Relaxed structures: β-Al0.25Ga1.75O3/β-AlIn0.5Ga0.5O3 on β-AlIn0.5Ga0.5O3(010)

Each layer is strained to the substrate's lattice, and an alloy is one ordered cell. In a superlattice, the layers' middles were held while the interfaces relaxed.

A superlattice of the two layers (Al18Ga31In7O84), relaxed in r2SCAN:
140
Lattice="5.819 0 0 -2.7792 12.0794 0 0 0 21.2538" pbc="T T T"
In 0.005 8.002 0.027
Al 2.982 4.048 0.055
Ga 1.406 1.882 1.441
Ga 1.706 10.237 1.442
O -1.267 12.019 1.415
O 4.323 0.092 1.468
O 1.644 3.916 1.483
O 4.165 4.06 1.522
Ga 0.009 4.862 1.505
Ga 2.963 7.026 1.518
O -1.316 8.008 1.636
O 1.484 8.179 1.571
Ga 4.392 1.114 2.987
O 0.199 1.989 2.964
O 2.825 2.15 2.992
Al 3.011 4.091 3.016
O 0.099 5.967 2.977
O 2.888 5.969 3.011
Ga 0.009 7.951 3.032
O 0.242 9.989 2.985
O 2.866 10.179 2.981
Ga -1.318 11.021 2.968
O 4.319 0.054 4.49
Ga 1.421 1.948 4.49
O 1.661 3.963 4.49
O 4.193 4.089 4.49
Ga 0.029 4.912 4.49
Ga 2.982 7.071 4.49
O -1.23 7.98 4.49
O 1.418 8.118 4.49
Ga 1.641 10.161 4.49
O -1.262 12.071 4.49
Ga 4.391 1.116 5.987
O 0.187 2.009 5.987
O 2.833 2.168 5.987
Al 3.026 4.124 5.987
O 0.104 5.976 5.987
O 2.918 6.004 5.987
Ga 0.002 7.928 5.987
O 0.232 9.973 5.987
O 2.868 10.122 5.987
Ga -1.336 11.006 5.987
O 4.327 0.074 7.498
Ga 1.411 1.91 7.511
O 1.652 3.947 7.482
O 4.198 4.079 7.452
Ga 0.025 4.922 7.487
Ga 2.979 7.061 7.488
O -1.24 7.979 7.457
O 1.427 8.129 7.475
Ga 1.651 10.198 7.499
O -1.255 12.056 7.49
Al 3.003 4.061 8.906
Ga 0.019 7.988 8.918
Ga 4.394 1.109 9.025
O 2.81 2.109 9.008
O 0.124 6.01 8.977
O 2.895 5.975 8.985
O 0.246 10.014 8.979
O 2.866 10.19 9.011
Ga -1.321 11.035 9.024
O 0.237 1.895 9.063
O 4.264 4.02 10.272
O -1.27 8.051 10.335
O 1.572 3.813 10.37
Ga 0.046 4.879 10.424
Ga 2.987 7.122 10.424
O 1.481 8.214 10.397
O 4.328 0.104 10.564
Al 1.389 1.833 10.552
Ga 1.7 10.259 10.55
O -1.269 12.039 10.568
O 0.179 1.827 12.043
O 2.772 1.907 12.008
In 3.009 4.081 11.951
O 0.111 5.831 12.01
O 2.907 6.213 12.029
In 0.038 7.986 11.964
Al 4.381 1.049 12.058
O 0.266 10.177 12.065
O 2.909 10.273 12.098
Al -1.312 11.076 12.063
O 1.506 3.708 13.543
O 4.34 3.911 13.538
O -1.295 8.139 13.542
O 1.539 8.368 13.545
O 4.336 0.107 13.558
Al 1.328 1.766 13.58
Ga 0.055 4.853 13.564
Ga 2.982 7.218 13.564
Al 1.708 10.326 13.583
O -1.283 11.999 13.571
Al 4.361 1.001 15.095
O 0.17 1.746 15.095
O 2.751 1.848 15.095
In 2.965 4.018 15.095
O 0.145 5.89 15.095
O 2.895 6.189 15.095
In 0.075 8.062 15.095
O 0.289 10.231 15.095
O 2.87 10.334 15.095
Al -1.321 11.079 15.095
O 4.333 0.11 16.635
Al 1.314 1.728 16.635
O 1.477 3.695 16.635
O 4.344 3.929 16.635
Ga 0.051 4.875 16.635
Ga 2.989 7.204 16.635
O -1.304 8.15 16.635
O 1.563 8.384 16.635
Al 1.726 10.352 16.635
O -1.293 11.969 16.635
O 2.848 6.179 18.149
Al 4.374 1.024 18.15
O 0.171 1.805 18.165
O 2.761 1.88 18.182
In 2.991 4.051 18.224
O 0.078 5.83 18.206
In 0.059 8.005 18.191
O 0.286 10.201 18.173
O 2.88 10.319 18.153
Al -1.314 11.07 18.167
O 4.33 0.075 19.638
Al 1.381 1.814 19.66
Ga 2.951 7.109 19.74
O -1.351 8.082 19.718
O 1.539 8.321 19.721
Al 1.707 10.298 19.656
O -1.271 12.026 19.678
O 1.561 3.781 19.816
Ga 0.018 4.812 19.761
O 4.219 3.995 19.92
O 0.221 1.892 21.142
O 2.902 10.275 21.141
Ga 4.383 1.091 21.174
O 2.797 2.091 21.198
O 0.101 5.884 21.235
O 2.878 5.999 21.222
O 0.26 10.173 21.168
Al -1.318 11.075 21.169
